Relaxed structures: F-43m InAs(110) on I-42d CuGaTe2(110)

2 cells of InAs(110) on 1 of CuGaTe2(110), with [1-1-2] along [1-11]; the film is strained by −1.4% and −1.7% in the plane and +1.3% along its normal. The learned potential PET-MAD placed the film on the substrate, for up to three pairs of terminations. DFT then relaxed up to 6 Å on each side of the interface, with the rest of the substrate held and the rest of the film rigid, and the same atoms of each slab alone.

The interface (22 As, 11 Cu, 11 Ga, 22 In and 22 Te atoms), relaxed in r2SCAN+rVV10:
88
Lattice="7.338 0 0 -2.427 6.925 0 0 0 60.48" pbc="T T F"
Te 2.336 6.11 7.359
Te -0.088 2.702 7.642
Ga 6.858 0.208 8.304
Cu 2.103 3.822 8.333
Cu 1.431 6.836 9.654
Te 3.663 2.519 9.805
Ga 6.097 3.525 9.84
Te -1.1 6.148 9.898
Cu 0 0.014 11.948
Te 2.49 6.083 11.889
Te -0.034 2.576 12.003
Ga 2.457 3.441 11.953
Te -1.235 6.019 14.027
Ga 3.669 0 14.076
Te 3.704 2.637 14.125
Cu -1.214 3.462 14.076
Te 0.035 2.637 16.15
Ga 0 0 16.199
Cu 2.455 3.462 16.199
Te 2.434 6.019 16.247
Cu 3.669 0 18.321
Te 3.648 2.557 18.272
Ga -1.214 3.462 18.321
Te -1.178 6.099 18.37
Cu 0 0 20.444
Ga 2.455 3.462 20.444
Te 2.491 6.099 20.395
Te -0.021 2.557 20.492
Te -1.235 6.019 22.517
Ga 3.669 0 22.566
Te 3.704 2.637 22.615
Cu -1.214 3.462 22.566
Te 0.035 2.632 24.638
Cu 2.469 3.449 24.706
Te 2.432 6.014 24.721
Ga 4.91 6.913 24.683
Te 3.638 2.55 26.801
Ga 6.105 3.474 26.778
Cu 1.239 6.912 26.779
Te -1.184 6.104 26.853
Te 2.48 6.094 28.841
Te 0.044 2.514 28.903
Ga 2.552 3.493 29.026
Cu 4.911 6.859 28.951
As -1.382 6.189 30.937
As 3.587 2.626 31.048
In 6.021 3.622 31.196
In 1.096 6.906 31.16
In 2.379 3.51 33.236
In 4.897 6.922 33.199
As -0.079 2.623 33.269
As 2.401 6.12 33.281
In 3.606 0.028 35.438
As 3.587 2.646 35.41
In 6.065 3.494 35.435
As -1.293 6.109 35.421
In 7.284 0.027 37.601
As -0.071 2.641 37.6
In 2.401 3.489 37.601
As 2.384 6.103 37.6
In 3.615 0.027 39.782
As 3.598 2.641 39.782
In 6.07 3.489 39.782
As -1.285 6.103 39.782
In 7.284 0.027 41.963
As -0.071 2.641 41.963
In 2.401 3.489 41.963
As 2.384 6.103 41.963
In 3.615 0.027 44.145
As 3.598 2.641 44.144
In 6.07 3.489 44.145
As -1.285 6.103 44.144
In 7.284 0.027 46.326
As -0.071 2.641 46.325
In 2.401 3.489 46.326
As 2.384 6.103 46.325
In 3.593 0.039 48.47
As 3.57 2.658 48.529
In 6.049 3.501 48.47
As -1.313 6.12 48.529
As -0.073 2.632 50.651
As 2.383 6.095 50.651
In 7.286 0.016 50.768
In 2.404 3.478 50.768
In 3.238 0.281 52.388
In 5.694 3.744 52.388
As 3.404 2.766 53.129
As -1.479 6.228 53.129

The strained slab of F-43m InAs(110) alone (22 As and 22 In atoms), relaxed in r2SCAN+rVV10:
44
Lattice="7.338 0 0 -2.427 6.925 0 0 0 35.84" pbc="T T F"
As 3.418 2.765 6.755
As -1.465 6.227 6.755
In 3.251 0.281 7.494
In 5.707 3.743 7.494
In 7.295 0.015 9.099
In 2.413 3.478 9.099
As -0.066 2.634 9.246
As 2.389 6.096 9.245
As 3.566 2.659 11.349
As -1.316 6.122 11.349
In 3.593 0.038 11.413
In 6.049 3.501 11.413
In 7.283 0.023 13.557
As -0.072 2.636 13.557
In 2.401 3.485 13.557
As 2.384 6.099 13.557
In 3.614 0.023 15.739
As 3.597 2.636 15.738
In 6.07 3.485 15.739
As -1.285 6.099 15.738
In 7.283 0.023 17.92
As -0.072 2.636 17.919
In 2.401 3.485 17.92
As 2.384 6.099 17.919
In 3.614 0.023 20.101
As 3.597 2.636 20.101
In 6.07 3.485 20.101
As -1.285 6.099 20.101
In 7.283 0.023 22.282
As -0.072 2.636 22.282
In 2.401 3.485 22.282
As 2.384 6.099 22.282
In 3.593 0.034 24.427
In 6.048 3.497 24.427
As 3.569 2.653 24.486
As -1.313 6.116 24.486
As -0.073 2.628 26.607
As 2.382 6.09 26.607
In 7.285 0.012 26.725
In 2.403 3.474 26.725
In 3.238 0.277 28.345
In 5.693 3.74 28.345
As 3.403 2.762 29.085
As -1.479 6.224 29.085
